Relaxed surfaces of Ca2MoRe2O12 (C2/c)

Miller indices refer to the conventional cell with roughly a = 7.8 Å, b = 11.7 Å, c = 11.7 Å, beta = 109.5°. A slab's termination, or an adsorbate's site, needn't be the most stable one. Unless it was free, the lattice is the bulk crystal's, which may come from another functional.

A (111) slab (12 Ca, 6 Mo, 72 O and 12 Re atoms), relaxed in r2SCAN:
102
Lattice="6.9018 0 0 -0.6045 14.6315 0 0 0 31.3814" pbc="T T F"
O 1.308 2.536 7.345
O 5.419 12.574 7.284
O 3.205 7.512 7.669
O 3.577 11.305 8.947
Re 5.174 11.985 8.852
Re 1.225 2.6 9.035
O 1.06 6.246 9.038
Mo 2.612 7.1 9.199
O 6.45 10.848 9.227
O 6.747 3.539 9.541
O 1.152 0.978 9.672
O 2.648 3.367 9.663
O 5.339 13.311 9.97
O 3.859 6.066 10.052
O 2.36 8.606 10.147
Ca 6.119 5.715 10.254
Ca 1.614 10.647 10.343
Ca -0.075 14.31 11.495
Ca 2.939 4.582 11.626
O 3.437 11.601 11.59
O 6.158 1.571 11.721
O 1.429 6.513 11.762
O 5.227 4.301 11.961
O 0.412 9.215 11.966
O 2.318 14.108 12.013
O 0.562 12.002 12.221
O 5.656 7.007 12.333
O 3.403 2.244 12.393
O 1.008 3.637 12.572
Mo 6.263 3.022 12.663
Re 1.387 7.992 12.698
Re 3.397 12.928 12.682
O 4.973 13.654 12.871
O 2.935 8.691 13.024
O 3.409 5.976 13.604
O 1.185 0.97 13.651
O 5.249 10.856 13.722
Re 2.775 1.678 13.886
Re 4.979 6.633 13.879
Mo -0.031 11.502 13.855
O 0.713 7.59 14.24
O 2.835 12.332 14.199
O 5.778 2.595 14.343
O 3.847 0.479 14.512
O 5.895 5.407 14.676
O 1.004 10.297 14.702
O 4.93 8.072 14.875
O -0.145 12.937 14.851
O 2.81 3.024 14.971
Ca 3.432 10.074 15.044
Ca 6.197 0.347 15.168
Ca 4.891 3.792 16.214
Ca 0.149 8.697 16.337
O 1.375 1.115 16.41
O 3.726 5.834 16.53
O 5.553 10.699 16.507
O 2.578 8.474 16.68
O 4.588 13.364 16.705
O 0.338 3.661 16.869
O 5.309 1.544 17.039
O 2.868 11.181 17.142
O 0.746 6.439 17.182
Re 1.411 2.462 17.496
Mo 3.613 7.269 17.527
Re 5.504 12.138 17.502
O 3.001 3.169 17.73
O 5.234 7.915 17.659
O 0.173 12.795 17.777
O 0.646 10.08 18.357
O 5.51 5.117 18.51
Mo 4.825 1.118 18.718
Re 0.184 5.843 18.699
Re 2.195 10.779 18.683
O 3.178 0.503 18.809
O 0.782 1.895 18.989
O 4.826 11.764 19.048
O 3.019 6.769 19.161
O 1.263 4.663 19.368
O 3.169 9.556 19.415
O 5.256 14.47 19.421
O 2.152 12.258 19.619
O 4.93 2.569 19.661
O 0.144 7.17 19.791
Ca 0.642 14.189 19.756
Ca 3.656 4.461 19.887
Ca 1.967 8.124 21.038
Ca 4.364 13.056 21.128
O 1.221 10.165 21.235
O -0.278 12.705 21.329
O 5.144 5.46 21.412
O 1.538 0.772 21.718
O 3.034 3.161 21.71
O 4.34 0.601 21.84
O 4.033 7.923 22.154
Mo 0.969 11.671 22.182
Re 2.96 1.54 22.347
O 2.521 12.525 22.344
O 0.004 7.466 22.435
Re 5.309 6.786 22.53
O 0.376 11.259 23.712
O 2.878 1.603 24.037
O 5.064 6.197 24.098
